Relaxed structures from a DFT study of an adlayer of Me-amd on Ni-terminated δ-Ni2Si(100) (axes b < a < c)

They can include metastable forms and reference structures, such as a clean host or a free molecule. Learned potentials proposed many of the starting structures, and made any amorphous part.

A slab (C20H45N10Ni72Si36), relaxed in rev-vdW-DF2 with the first 48 atoms held:
183
Lattice="13.1821 0 0 -5.6624 11.904 0 0 0 25" pbc="T T F"
Ni -0.02 1.707 6
Ni 10.021 3.691 6
Ni 6.881 5.675 6
Ni 3.74 7.659 6
Ni 0.599 9.643 6
Ni -2.542 11.627 6
Ni 4.464 1.849 6.646
Ni 1.323 3.833 6.646
Ni -1.818 5.817 6.646
Ni 8.223 7.801 6.646
Ni 5.083 9.785 6.646
Ni 1.942 11.769 6.646
Si 8.826 1.8 6.872
Si 5.686 3.784 6.872
Si 2.545 5.768 6.872
Si -0.596 7.752 6.872
Si -3.737 9.736 6.872
Si 6.305 11.72 6.872
Si 2.235 1.8 7.232
Si -0.905 3.784 7.232
Si 9.136 5.768 7.232
Si 5.995 7.752 7.232
Si 2.854 9.736 7.232
Si -0.286 11.72 7.232
Ni 11.055 1.849 7.459
Ni 7.914 3.833 7.459
Ni 4.773 5.817 7.459
Ni 1.632 7.801 7.459
Ni -1.508 9.785 7.459
Ni -4.649 11.769 7.459
Ni 6.571 1.707 8.104
Ni 3.43 3.691 8.104
Ni 0.289 5.675 8.104
Ni -2.851 7.659 8.104
Ni 7.19 9.643 8.104
Ni 4.049 11.627 8.104
Ni 3.47 0.277 8.508
Ni 0.33 2.261 8.508
Ni 10.371 4.245 8.508
Ni 7.23 6.229 8.508
Ni 4.09 8.213 8.508
Ni 0.949 10.197 8.508
Ni 12.169 0.135 9.154
Ni 9.028 2.119 9.154
Ni 5.887 4.103 9.154
Ni 2.747 6.087 9.154
Ni -0.394 8.071 9.154
Ni -3.535 10.055 9.154
Si 1.518 4.14 9.243
Si 4.679 2.147 9.337
Si 7.797 0.169 9.416
Si -1.645 6.135 9.37
Si 8.411 8.1 9.381
Si 5.273 10.089 9.382
Si -1.304 10.086 9.726
Si 1.205 0.154 9.755
Si 11.226 2.136 9.763
Si 8.092 4.134 9.752
Si 4.971 6.115 9.757
Si 1.825 8.098 9.751
Ni 2.431 2.091 9.867
Ni -0.729 4.08 9.869
Ni 5.559 0.102 9.999
Ni 9.305 6.047 10.002
Ni 6.174 8.042 9.985
Ni 3.043 10.025 9.984
Ni 3.764 4.161 10.533
Ni 0.558 6.161 10.548
Ni -2.554 8.143 10.517
Ni 7.5 10.147 10.538
Ni 10.017 0.228 10.554
Ni 6.896 2.196 10.56
Ni 0.02 1.786 10.999
Ni 10.085 3.762 11.021
Ni 0.704 9.717 11.043
Ni -2.465 11.736 11.03
Ni 6.95 5.78 11.075
Ni 3.807 7.753 11.072
Ni 1.317 3.804 11.436
Ni 4.466 1.877 11.593
Ni -1.875 5.777 11.641
Ni 8.177 7.78 11.648
Ni 5.046 9.747 11.643
Ni 1.873 11.708 11.688
Si 2.534 5.721 11.957
Si -3.742 9.72 12.014
Ni -1.455 9.791 12.02
Si 8.816 1.744 12.099
Ni 7.951 3.861 12.093
Ni 4.786 5.806 12.084
Si -0.612 7.651 12.066
Ni 1.628 7.774 12.092
Si 6.292 11.677 12.078
Ni -4.636 11.81 12.141
Si 2.255 1.835 12.183
Ni 11.08 1.863 12.183
Si 5.662 3.737 12.151
Si -0.887 3.787 12.169
Si -0.404 11.815 12.524
Si 9.104 5.872 12.592
Si 5.965 7.8 12.553
Si 2.838 9.751 12.566
Ni 6.65 1.761 12.937
Ni 3.318 3.769 12.941
Ni -2.764 7.792 12.873
Ni 7.266 9.733 12.89
Ni 4.122 11.686 12.902
Ni 0.436 5.538 12.952
H 4.037 6.478 14.216
H 1.141 8.185 14.22
H -2.629 10.748 14.188
H 7.662 4.162 14.313
N 5.751 7.661 14.407
N 2.662 9.603 14.431
N -0.817 11.791 14.356
N 8.935 5.809 14.464
H 2.858 0.523 14.728
N 0.692 4.888 14.748
N 6.661 1.23 14.783
N 2.85 3.92 14.799
H -1.276 5.57 14.84
N -2.783 7.571 14.753
N 7.188 9.434 14.755
N 4.186 11.31 14.758
C -2.173 11.521 14.816
H 11.602 0.516 14.94
H -1.299 9.015 14.933
H 4.81 3.215 15.001
C 4.789 6.727 14.98
C 1.688 8.698 15.029
H 8.545 2.06 15.073
C 8.115 4.792 15.098
H -4.902 11.164 15.128
C 5.717 0.436 15.24
C 6.495 8.427 15.245
H 5.253 5.777 15.297
C 9.668 6.61 15.28
C 3.42 10.366 15.264
C 1.7 4.27 15.386
C -0.578 4.994 15.459
C 10.801 0.135 15.587
C 3.919 3.361 15.627
H -1.045 4.001 15.631
H 2.15 7.91 15.649
C -1.822 8.298 15.575
H 0.945 9.244 15.636
C 8.043 10.219 15.633
C 7.717 1.675 15.678
H 7.288 5.226 15.691
H 8.715 4.141 15.751
H 4.254 7.166 15.839
H -4.191 9.692 15.834
H -2.198 11.178 15.859
H 3.651 2.37 16.04
H -1.065 7.626 16.017
H 10.335 1.008 16.081
H 8.116 0.859 16.3
H 7.361 2.479 16.348
H -0.486 5.501 16.438
H -2.301 8.861 16.398
H 5.602 11.408 16.36
H 4.201 4.02 16.471
H 7.566 10.457 16.6
C 5.564 0.125 16.711
C 6.533 8.107 16.722
C 3.316 10.105 16.747
C 9.673 6.327 16.762
C 1.484 3.951 16.856
H 6.24 7.07 16.92
H -0.394 10.982 16.865
H 0.592 3.317 16.976
H 10.247 5.408 16.971
H 3.573 9.063 16.989
H 8.659 6.161 17.145
H 7.542 8.264 17.121
H 2.279 10.254 17.085
H 4.786 0.759 17.165
H 6.492 0.31 17.261
H 2.329 3.425 17.306
H -3.053 7.144 17.329
H 5.853 8.761 17.293
H 3.961 10.771 17.329
H 1.305 4.867 17.439

A slab (C20H45N10Ni72Si36), relaxed in rev-vdW-DF2 with the first 48 atoms held:
183
Lattice="13.1821 0 0 -5.6624 11.904 0 0 0 25" pbc="T T F"
Ni -0.02 1.707 6
Ni 10.021 3.691 6
Ni 6.881 5.675 6
Ni 3.74 7.659 6
Ni 0.599 9.643 6
Ni -2.542 11.627 6
Ni 4.464 1.849 6.646
Ni 1.323 3.833 6.646
Ni -1.818 5.817 6.646
Ni 8.223 7.801 6.646
Ni 5.083 9.785 6.646
Ni 1.942 11.769 6.646
Si 8.826 1.8 6.872
Si 5.686 3.784 6.872
Si 2.545 5.768 6.872
Si -0.596 7.752 6.872
Si -3.737 9.736 6.872
Si 6.305 11.72 6.872
Si 2.235 1.8 7.232
Si -0.905 3.784 7.232
Si 9.136 5.768 7.232
Si 5.995 7.752 7.232
Si 2.854 9.736 7.232
Si -0.286 11.72 7.232
Ni 11.055 1.849 7.459
Ni 7.914 3.833 7.459
Ni 4.773 5.817 7.459
Ni 1.632 7.801 7.459
Ni -1.508 9.785 7.459
Ni -4.649 11.769 7.459
Ni 6.571 1.707 8.104
Ni 3.43 3.691 8.104
Ni 0.289 5.675 8.104
Ni -2.851 7.659 8.104
Ni 7.19 9.643 8.104
Ni 4.049 11.627 8.104
Ni 3.47 0.277 8.508
Ni 0.33 2.261 8.508
Ni 10.371 4.245 8.508
Ni 7.23 6.229 8.508
Ni 4.09 8.213 8.508
Ni 0.949 10.197 8.508
Ni 12.169 0.135 9.154
Ni 9.028 2.119 9.154
Ni 5.887 4.103 9.154
Ni 2.747 6.087 9.154
Ni -0.394 8.071 9.154
Ni -3.535 10.055 9.154
Si 4.673 2.147 9.334
Si 1.512 4.147 9.257
Si 5.291 10.091 9.321
Si 7.792 0.189 9.372
Si -1.645 6.138 9.404
Si 8.421 8.087 9.387
Si 11.244 2.15 9.682
Si -1.313 10.081 9.731
Si 1.196 0.171 9.766
Si 8.108 4.128 9.758
Si 4.976 6.113 9.751
Si 1.821 8.095 9.779
Ni 2.424 2.092 9.869
Ni -0.732 4.088 9.903
Ni 3.06 10.056 9.901
Ni 5.555 0.104 9.994
Ni 6.176 8.045 9.978
Ni 9.306 6.021 10.05
Ni 3.752 4.159 10.525
Ni -2.554 8.133 10.532
Ni 7.526 10.136 10.525
Ni 10.071 0.311 10.613
Ni 6.882 2.213 10.551
Ni 0.563 6.191 10.563
Ni 0.709 9.718 11.015
Ni -2.467 11.729 11.037
Ni -0.148 1.765 11.065
Ni 10.156 3.571 11.087
Ni 6.943 5.783 11.093
Ni 3.801 7.765 11.054
Ni 1.287 3.777 11.448
Ni 4.459 1.885 11.591
Ni 5.094 9.801 11.558
Ni 1.884 11.753 11.62
Ni -1.901 5.748 11.677
Ni 8.171 7.801 11.65
Si 2.513 5.729 11.934
Si -3.731 9.729 12.034
Ni -1.433 9.775 12.028
Si 8.867 1.746 12.114
Si 5.671 3.746 12.126
Ni 7.981 3.868 12.08
Ni 4.763 5.81 12.073
Si 6.255 11.73 12.097
Ni -4.658 11.81 12.123
Si 2.231 1.823 12.18
Si -0.905 3.767 12.219
Si -0.612 7.623 12.158
Ni 1.631 7.794 12.214
Si 2.868 9.736 12.21
Si 5.95 7.813 12.532
Si -0.4 11.83 12.508
Si 9.066 5.893 12.626
Ni 11.088 1.851 12.832
Ni 6.676 1.774 12.922
Ni 3.299 3.766 12.922
Ni -2.777 7.793 12.898
Ni 7.238 9.752 12.869
Ni 0.448 5.554 12.967
Ni 4.041 11.605 12.964
H 4.522 5.96 14.235
H 7.513 4.245 14.306
H -2.629 10.753 14.253
N -0.802 11.803 14.337
N 5.657 7.72 14.384
N 8.781 5.892 14.476
H 2.87 0.589 14.557
N 11.27 1.596 14.748
N 7.034 9.539 14.736
N 6.663 1.266 14.774
H -0.568 3.207 14.756
N 2.909 3.968 14.781
N 0.918 5.235 14.802
N -2.917 7.635 14.784
C -2.177 11.6 14.783
H 4.516 2.647 14.902
C 4.619 6.836 14.902
H 3.625 7.326 14.92
N 4.211 11.65 14.853
H -0.95 6.133 15.013
H -5.055 11.29 14.987
H 8.462 2.258 15.144
C 7.836 4.963 15.077
H -1.31 8.932 15.088
C 5.735 0.448 15.224
C 6.275 8.587 15.233
H 2.371 10.722 15.228
C 9.445 6.742 15.298
H 3.765 9.642 15.299
C -0.962 2.457 15.449
C 1.955 4.656 15.421
H 6.929 5.475 15.445
C 10.658 0.633 15.463
C 3.917 3.271 15.576
C -0.072 5.909 15.633
C 7.757 10.46 15.604
C 3.421 10.656 15.561
C 7.64 1.805 15.709
C -2.102 8.45 15.678
H -0.088 1.894 15.838
H 8.294 4.394 15.897
H 4.849 6.453 15.908
H -2.236 11.414 15.863
H 0.309 6.868 16.032
H 4.622 3.962 16.081
H -4.555 9.974 16.08
H -2.694 9.243 16.164
H 3.47 2.612 16.345
H 7.175 2.578 16.349
H -1.426 2.998 16.296
H 8.069 1.037 16.367
H 7.121 10.884 16.394
H -0.416 5.291 16.485
H -1.624 7.855 16.473
C 5.624 0.1 16.689
C 6.07 8.416 16.719
H 3.432 10.753 16.66
C 9.278 6.623 16.794
H -0.549 11.045 16.832
C 2.042 4.793 16.932
C 10.843 0.627 16.967
H 6.304 7.388 17.03
H 5.021 8.604 16.997
H 6.62 0.024 17.143
H 8.288 6.248 17.071
H 11.885 0.836 17.239
H 5.072 0.875 17.246
H 1.745 5.8 17.25
H 10.025 5.919 17.205
H 3.054 4.609 17.303
H 9.428 7.591 17.287
H 6.707 9.094 17.296
H 10.229 1.417 17.433
H 1.367 4.08 17.434
H 4.903 11.575 17.422

A slab (C20H45N10Ni72Si36), relaxed in rev-vdW-DF2 with the first 48 atoms held:
183
Lattice="13.1821 0 0 -5.6624 11.904 0 0 0 25" pbc="T T F"
Ni -0.02 1.707 6
Ni 10.021 3.691 6
Ni 6.881 5.675 6
Ni 3.74 7.659 6
Ni 0.599 9.643 6
Ni -2.542 11.627 6
Ni 4.464 1.849 6.646
Ni 1.323 3.833 6.646
Ni -1.818 5.817 6.646
Ni 8.223 7.801 6.646
Ni 5.083 9.785 6.646
Ni 1.942 11.769 6.646
Si 8.826 1.8 6.872
Si 5.686 3.784 6.872
Si 2.545 5.768 6.872
Si -0.596 7.752 6.872
Si -3.737 9.736 6.872
Si 6.305 11.72 6.872
Si 2.235 1.8 7.232
Si -0.905 3.784 7.232
Si 9.136 5.768 7.232
Si 5.995 7.752 7.232
Si 2.854 9.736 7.232
Si -0.286 11.72 7.232
Ni 11.055 1.849 7.459
Ni 7.914 3.833 7.459
Ni 4.773 5.817 7.459
Ni 1.632 7.801 7.459
Ni -1.508 9.785 7.459
Ni -4.649 11.769 7.459
Ni 6.571 1.707 8.104
Ni 3.43 3.691 8.104
Ni 0.289 5.675 8.104
Ni -2.851 7.659 8.104
Ni 7.19 9.643 8.104
Ni 4.049 11.627 8.104
Ni 3.47 0.277 8.508
Ni 0.33 2.261 8.508
Ni 10.371 4.245 8.508
Ni 7.23 6.229 8.508
Ni 4.09 8.213 8.508
Ni 0.949 10.197 8.508
Ni 12.169 0.135 9.154
Ni 9.028 2.119 9.154
Ni 5.887 4.103 9.154
Ni 2.747 6.087 9.154
Ni -0.394 8.071 9.154
Ni -3.535 10.055 9.154
Si 1.495 4.151 9.343
Si 8.431 8.101 9.34
Si 5.273 10.103 9.318
Si 7.811 0.156 9.373
Si 4.668 2.191 9.386
Si -1.625 6.11 9.387
Si 1.207 0.168 9.722
Si 11.232 2.15 9.748
Si 1.828 8.095 9.721
Si 8.073 4.11 9.777
Si 4.983 6.094 9.784
Si -1.338 10.086 9.759
Ni 5.547 0.118 9.886
Ni 2.421 2.105 9.902
Ni 6.198 8.071 9.896
Ni -0.758 4.046 10.012
Ni 9.323 6.049 9.971
Ni 3.049 9.993 9.993
Ni 10.014 0.212 10.538
Ni 3.699 4.219 10.506
Ni 0.573 6.167 10.524
Ni -2.514 8.143 10.531
Ni 6.9 2.107 10.565
Ni 7.563 10.222 10.603
Ni 6.974 5.807 11.025
Ni 0.615 9.744 10.993
Ni -2.577 11.739 11.038
Ni 0.073 1.66 11.059
Ni 9.975 3.806 11.126
Ni 3.843 7.702 11.062
Ni 4.473 1.901 11.634
Ni 1.213 3.83 11.581
Ni 8.235 7.78 11.586
Ni 5.127 9.784 11.561
Ni 1.972 11.641 11.625
Ni -1.848 5.763 11.659
Si 2.537 5.752 12.049
Ni 1.638 7.85 12.011
Si -3.784 9.74 12.044
Si 8.771 1.781 12.068
Ni 11.068 1.88 12.052
Ni 7.723 3.836 12.123
Si -0.639 7.742 12.082
Ni -1.526 9.833 12.146
Si 6.324 11.681 12.091
Si 2.204 1.834 12.198
Ni 4.846 5.699 12.18
Si 6.013 7.733 12.213
Si -0.288 11.732 12.166
Si 9.159 5.738 12.55
Si 3.027 9.661 12.508
Si -0.884 3.809 12.574
Ni -4.604 11.785 12.672
Ni 3.304 3.733 12.839
Ni 0.343 5.821 12.895
Ni -2.834 7.768 12.866
Ni 4.101 11.723 12.909
Ni 6.599 1.595 12.972
Si 5.588 3.649 12.952
Ni 7.198 9.631 12.985
H 8.461 3.564 14.249
H 11.741 1.576 14.252
H 4.197 7.458 14.348
N 3.16 9.287 14.336
N -0.789 3.554 14.427
N 9.174 5.523 14.418
H 2.445 7.296 14.408
H 3.242 0.572 14.501
N -4.348 11.682 14.586
N -3.064 7.612 14.731
N 6.151 1.454 14.844
N 5.49 3.655 14.826
N 0.027 5.688 14.767
H 5.412 5.726 14.833
C 3.282 7.903 14.778
N 3.739 11.468 14.777
H -2.579 9.625 14.924
N 7.322 9.94 14.864
H 1.099 11.365 14.913
C -0.929 2.217 14.987
C 8.833 4.245 15.032
H 9.648 1.599 15.085
H 0.293 7.738 15.055
C 2.39 0.542 15.198
H 0.051 1.759 15.184
C 9.6 6.517 15.244
H 6.126 8.272 15.212
C 3.348 10.292 15.226
C -0.384 4.541 15.264
H 2.115 1.601 15.398
C -5.124 10.928 15.377
H -0.574 11.611 15.439
C 6.106 0.138 15.473
C 5.639 2.489 15.493
H 9.721 3.775 15.492
C 5.213 4.9 15.533
C -2.738 8.757 15.575
C 9.429 0.708 15.678
C 0.23 6.823 15.66
H 8.038 4.333 15.79
C 6.57 9.098 15.78
H 11.662 2.215 15.912
H 4.159 4.986 15.856
H 3.336 7.821 15.872
H 2.745 0.093 16.142
H 8.465 0.881 16.183
H 1.164 6.732 16.243
H -1.811 8.598 16.154
H -3.551 8.999 16.276
H 5.751 9.644 16.281
H 10.215 0.601 16.449
H 5.869 5.028 16.412
H -0.607 6.942 16.367
H 6.43 0.157 16.528
H 7.211 8.66 16.571
C -0.366 4.261 16.748
C 9.447 6.328 16.733
C 3.036 10.048 16.686
H 2.135 9.426 16.784
C 5.184 2.371 16.927
C -5.201 11.216 16.864
H 0.318 3.422 16.956
H 8.38 6.275 17.009
H 0.824 0.319 17.098
H 4.54 1.488 17.052
H -1.357 3.961 17.121
H 9.907 5.384 17.058
H 4.619 3.252 17.248
H 3.859 9.527 17.2
H 2.866 10.99 17.217
H 6.938 11.143 17.203
H -0.026 5.125 17.324
H -3.274 7.145 17.296
H -4.619 10.497 17.466
H 6.042 2.246 17.609

A slab (C24H54N12Ni72Si36), relaxed in rev-vdW-DF2 with the first 48 atoms held:
198
Lattice="13.1821 0 0 -5.6624 11.904 0 0 0 25" pbc="T T F"
Ni -0.02 1.707 6
Ni 10.021 3.691 6
Ni 6.881 5.675 6
Ni 3.74 7.659 6
Ni 0.599 9.643 6
Ni -2.542 11.627 6
Ni 4.464 1.849 6.646
Ni 1.323 3.833 6.646
Ni -1.818 5.817 6.646
Ni 8.223 7.801 6.646
Ni 5.083 9.785 6.646
Ni 1.942 11.769 6.646
Si 8.826 1.8 6.872
Si 5.686 3.784 6.872
Si 2.545 5.768 6.872
Si -0.596 7.752 6.872
Si -3.737 9.736 6.872
Si 6.305 11.72 6.872
Si 2.235 1.8 7.232
Si -0.905 3.784 7.232
Si 9.136 5.768 7.232
Si 5.995 7.752 7.232
Si 2.854 9.736 7.232
Si -0.286 11.72 7.232
Ni 11.055 1.849 7.459
Ni 7.914 3.833 7.459
Ni 4.773 5.817 7.459
Ni 1.632 7.801 7.459
Ni -1.508 9.785 7.459
Ni -4.649 11.769 7.459
Ni 6.571 1.707 8.104
Ni 3.43 3.691 8.104
Ni 0.289 5.675 8.104
Ni -2.851 7.659 8.104
Ni 7.19 9.643 8.104
Ni 4.049 11.627 8.104
Ni 3.47 0.277 8.508
Ni 0.33 2.261 8.508
Ni 10.371 4.245 8.508
Ni 7.23 6.229 8.508
Ni 4.09 8.213 8.508
Ni 0.949 10.197 8.508
Ni 12.169 0.135 9.154
Ni 9.028 2.119 9.154
Ni 5.887 4.103 9.154
Ni 2.747 6.087 9.154
Ni -0.394 8.071 9.154
Ni -3.535 10.055 9.154
Si 7.794 0.166 9.368
Si 4.654 2.15 9.37
Si 1.512 4.134 9.369
Si -1.628 6.118 9.373
Si 8.413 8.101 9.367
Si 5.273 10.085 9.37
Si 1.203 0.174 9.729
Si 11.245 2.158 9.729
Si 8.103 4.143 9.729
Si 4.963 6.126 9.73
Si 1.82 8.11 9.73
Si -1.319 10.094 9.729
Ni 5.56 0.105 9.971
Ni 2.42 2.09 9.971
Ni -0.722 4.073 9.972
Ni 9.319 6.057 9.973
Ni 6.179 8.039 9.971
Ni 3.039 10.025 9.97
Ni 10.019 0.207 10.532
Ni 6.878 2.189 10.531
Ni 3.736 4.177 10.533
Ni 0.594 6.156 10.534
Ni -2.545 8.143 10.532
Ni 7.497 10.124 10.531
Ni 0.034 1.842 11.042
Ni 10.071 3.822 11.039
Ni 6.933 5.809 11.044
Ni 3.787 7.791 11.037
Ni 0.652 9.778 11.04
Ni -2.491 11.76 11.038
Ni 4.468 1.798 11.638
Ni 1.325 3.789 11.638
Ni -1.819 5.763 11.642
Ni 8.227 7.757 11.636
Ni 5.09 9.729 11.637
Ni 1.947 11.722 11.636
Si 8.781 1.786 12.022
Ni 11.047 1.899 12.04
Si 5.636 3.772 12.015
Ni 7.904 3.882 12.038
Si 2.496 5.757 12.027
Ni 4.764 5.87 12.043
Si -0.647 7.738 12.014
Ni 1.619 7.851 12.039
Si -3.783 9.724 12.022
Ni -1.516 9.836 12.04
Si 6.256 11.705 12.011
Ni -4.66 11.818 12.036
Si 2.332 1.8 12.503
Si -0.8 3.78 12.521
Si 9.228 5.769 12.514
Si 6.107 7.744 12.526
Si 2.956 9.733 12.502
Si -0.178 11.716 12.519
Ni 6.605 1.847 12.905
Ni 3.462 3.825 12.906
Ni 0.319 5.817 12.91
Ni -2.82 7.794 12.906
Ni 7.224 9.784 12.907
Ni 4.084 11.759 12.904
H 11.759 1.516 14.182
H 5.523 5.475 14.178
H -0.825 9.459 14.195
N 2.435 1.458 14.35
H 8.432 3.537 14.295
N 3.067 9.39 14.347
N -0.699 3.462 14.375
N 9.316 5.439 14.364
H 3.833 7.446 14.378
N 6.21 7.433 14.381
H 2.07 7.533 14.414
H -2.426 11.432 14.435
N -0.079 11.401 14.372
H -4.191 11.49 14.368
H 10.176 3.54 14.596
C 2.357 0.08 14.8
N 6.222 1.668 14.77
N 3.077 3.622 14.769
C 9.237 4.066 14.83
N -0.069 5.636 14.777
N -3.198 7.599 14.771
C 2.987 8.012 14.796
N 6.843 9.609 14.773
N 3.702 11.555 14.767
C -0.819 2.11 14.888
C 6.068 6.09 14.913
H 0.795 9.563 14.914
C -0.193 10.047 14.882
H 0.171 1.634 14.957
H 6.367 3.712 15.044
H 6.92 11.656 15.047
H 9.607 1.683 15.063
H 7.056 5.629 15.066
H 3.322 5.652 15.066
H -0.009 7.684 15.054
H -2.947 9.631 15.059
C 5.833 0.501 15.242
C 2.677 2.454 15.232
C -0.447 4.465 15.246
C 9.581 6.435 15.24
C 6.463 8.44 15.247
C 3.303 10.387 15.23
C 9.387 0.798 15.661
C 6.24 2.821 15.658
C 3.097 4.768 15.663
C -0.061 6.786 15.669
C -3.163 8.749 15.662
C 6.852 10.76 15.663
H 11.867 2.067 15.868
H 9.043 3.992 15.909
H 5.502 6.064 15.854
H 3.008 7.922 15.891
H -0.654 10.004 15.879
H -3.35 11.898 15.895
H 8.416 0.964 16.156
H 5.299 2.934 16.22
H 2.124 4.936 16.153
H -4.129 8.917 16.166
H -0.977 6.855 16.277
H 5.929 10.837 16.261
H 10.168 0.71 16.442
H 7.079 2.784 16.381
H 3.873 4.679 16.448
H 0.812 6.786 16.351
H -2.374 8.662 16.435
H 7.717 10.754 16.355
C 5.649 0.253 16.722
C 2.467 2.213 16.71
C -0.619 4.207 16.726
C 9.393 6.196 16.722
C 6.298 8.187 16.728
C 3.084 10.148 16.706
H 1.553 1.632 16.897
H 8.452 5.665 16.929
H 2.176 9.554 16.887
H -1.027 11.783 16.938
H -1.639 3.857 16.952
H 5.274 7.856 16.964
H 3.307 1.646 17.141
H 0.065 3.416 17.062
H 10.207 5.578 17.127
H 6.969 7.382 17.058
H 3.929 9.596 17.148
H 0.688 11.389 17.077
H 5.819 1.159 17.311
H 2.396 3.156 17.261
H -0.418 5.102 17.322
H 9.387 7.136 17.281
H 6.522 9.077 17.322
H 2.995 11.091 17.253

A slab (C28H63N14Ni72Si36), relaxed in rev-vdW-DF2 with the first 48 atoms held:
213
Lattice="13.1821 0 0 -5.6624 11.904 0 0 0 25" pbc="T T F"
Ni -0.02 1.707 6
Ni 10.021 3.691 6
Ni 6.881 5.675 6
Ni 3.74 7.659 6
Ni 0.599 9.643 6
Ni -2.542 11.627 6
Ni 4.464 1.849 6.646
Ni 1.323 3.833 6.646
Ni -1.818 5.817 6.646
Ni 8.223 7.801 6.646
Ni 5.083 9.785 6.646
Ni 1.942 11.769 6.646
Si 8.826 1.8 6.872
Si 5.686 3.784 6.872
Si 2.545 5.768 6.872
Si -0.596 7.752 6.872
Si -3.737 9.736 6.872
Si 6.305 11.72 6.872
Si 2.235 1.8 7.232
Si -0.905 3.784 7.232
Si 9.136 5.768 7.232
Si 5.995 7.752 7.232
Si 2.854 9.736 7.232
Si -0.286 11.72 7.232
Ni 11.055 1.849 7.459
Ni 7.914 3.833 7.459
Ni 4.773 5.817 7.459
Ni 1.632 7.801 7.459
Ni -1.508 9.785 7.459
Ni -4.649 11.769 7.459
Ni 6.571 1.707 8.104
Ni 3.43 3.691 8.104
Ni 0.289 5.675 8.104
Ni -2.851 7.659 8.104
Ni 7.19 9.643 8.104
Ni 4.049 11.627 8.104
Ni 3.47 0.277 8.508
Ni 0.33 2.261 8.508
Ni 10.371 4.245 8.508
Ni 7.23 6.229 8.508
Ni 4.09 8.213 8.508
Ni 0.949 10.197 8.508
Ni 12.169 0.135 9.154
Ni 9.028 2.119 9.154
Ni 5.887 4.103 9.154
Ni 2.747 6.087 9.154
Ni -0.394 8.071 9.154
Ni -3.535 10.055 9.154
Si 7.777 0.182 9.316
Si 4.649 2.144 9.322
Si 1.534 4.149 9.338
Si 8.407 8.091 9.291
Si 5.295 10.085 9.338
Si -1.597 6.171 9.562
Si 1.207 0.17 9.742
Si 8.134 4.124 9.731
Si 4.962 6.13 9.74
Si 11.235 2.172 9.767
Si 1.771 8.083 9.789
Si -1.314 10.039 9.794
Ni 3.052 10.05 9.833
Ni 5.532 0.091 9.95
Ni -0.693 4.109 9.883
Ni 2.412 2.083 9.96
Ni 9.341 6.049 9.954
Ni 6.164 8.021 9.993
Ni 6.862 2.205 10.489
Ni 3.762 4.185 10.513
Ni 7.477 10.088 10.497
Ni 10.051 0.3 10.583
Ni 0.629 6.202 10.638
Ni -2.579 8.157 10.561
Ni -0.058 1.815 11.049
Ni 6.976 5.759 10.997
Ni 3.655 7.745 11.003
Ni 0.714 9.691 11.018
Ni 10.209 3.837 11.08
Ni -2.435 11.622 11.124
Ni 8.293 7.801 11.535
Ni 4.431 1.825 11.56
Ni 1.342 3.791 11.58
Ni 5.046 9.711 11.557
Ni 1.84 11.783 11.552
Ni -1.79 6.076 11.94
Si -3.675 9.76 11.926
Si 8.846 1.77 12.003
Si 5.699 3.778 11.987
Ni 7.975 3.83 12.035
Si 2.533 5.748 12.033
Si 6.188 11.648 12.032
Ni -4.728 11.749 12.005
Ni 4.801 5.872 12.063
Si 2.817 9.797 12.087
Si -0.869 3.905 12.177
Ni -1.315 9.519 12.201
Si 2.232 1.783 12.415
Si 9.127 5.864 12.369
Ni 1.588 7.838 12.548
Si -0.39 11.752 12.495
Ni 11.084 1.878 12.619
Si 6.449 7.325 12.721
Ni 6.62 1.793 12.806
Ni 7.194 9.55 12.832
Ni 3.53 3.731 12.851
Ni 3.958 11.679 12.948
Ni 0.436 5.628 13.095
Ni -3.096 8.021 13.249
Si -0.691 7.618 13.535
H 10.301 4.088 13.972
H 4.299 8.568 14.034
H -2.698 11.117 14.01
N 2.02 1.545 14.244
N 8.806 5.497 14.171
H -4.502 11.525 14.19
N 2.437 7.64 14.306
N -0.787 11.837 14.33
H 0.006 0.935 14.397
N 6.768 6.604 14.451
H 2.985 9.641 14.465
H 0.587 9.744 14.471
N 11.118 1.877 14.595
H -0.798 3.527 14.6
C 1.01 0.599 14.68
N 6.394 1.617 14.665
N 3.583 3.159 14.664
C 3.394 8.645 14.665
N 7.229 9.663 14.723
H 5.297 10.405 14.685
N 9.495 0.232 14.827
C 9.851 4.679 14.774
N 1.386 5.655 14.787
H 4.742 6.774 14.814
C -1.919 11.041 14.772
H 5.239 4.355 14.925
H -1.685 9.974 14.854
C 7.825 5.957 14.952
N -3.923 8.529 15.011
C 2.778 2.23 15.132
H 7.115 3.504 15.119
H 1.104 3.651 15.054
C 5.565 0.734 15.182
H 10.641 5.282 15.249
C 2.144 6.668 15.177
H 2.023 11.188 15.173
H 8.298 2.214 15.269
C -1.22 2.81 15.311
C 10.346 1.107 15.365
C 5.677 6.867 15.376
N -0.264 8.063 15.373
C 6.138 10.35 15.377
C 7.248 2.47 15.461
C 4.444 3.92 15.539
H 9.426 3.966 15.491
C 0.454 9.324 15.476
C 8.253 9.283 15.473
H 6.398 11.388 15.64
C 1.16 4.546 15.671
H -2.56 7.136 15.689
H 3.713 8.615 15.716
H -2.343 11.388 15.721
C 2.886 11.537 15.745
H 1.04 0.42 15.763
H -0.377 2.318 15.824
H 5.752 7.871 15.816
H 1.448 9.195 15.917
H 3.894 4.744 16.014
H 11.422 3.388 16.076
C -3.1 7.998 16.068
H -0.088 10.056 16.088
H 0.21 4.669 16.206
H 5.641 6.132 16.184
H 4.914 3.321 16.334
H 5.8 9.846 16.304
H 3.308 10.682 16.309
H 1.964 4.413 16.404
C 7.902 5.726 16.448
H -2.355 8.727 16.428
H 8.188 0.356 16.489
H 7.06 2.424 16.548
C 2.575 1.987 16.611
N -1.004 6.236 16.623
C 2.573 6.791 16.633
C -0.437 7.406 16.57
C 5.442 0.572 16.683
H 7.273 4.88 16.769
H 8.927 5.519 16.763
H 3.629 6.542 16.811
H 2.734 0.94 16.896
C 10.457 1.217 16.878
H 1.539 2.238 16.886
H 9.509 7.662 16.949
C 8.275 9.732 16.931
H 7.556 6.617 16.986
H 2.435 7.822 16.981
H -1.019 11.787 16.971
H 6.378 0.17 17.097
H 7.733 10.675 17.062
H 11.489 1.428 17.184
H 5.257 1.531 17.183
H 3.235 2.614 17.219
H 9.83 2.036 17.274
H 1.964 6.148 17.275
H -3.877 9.879 17.282
H 10.148 0.29 17.373
H 7.806 8.994 17.606
H -1.889 4.724 17.752
H 0.6 8.962 17.78
C -1.337 5.667 17.908
C -0.105 8.132 17.872
H -1.039 8.537 18.302
H -0.452 5.413 18.53
H -1.982 6.321 18.529
H 0.299 7.424 18.608
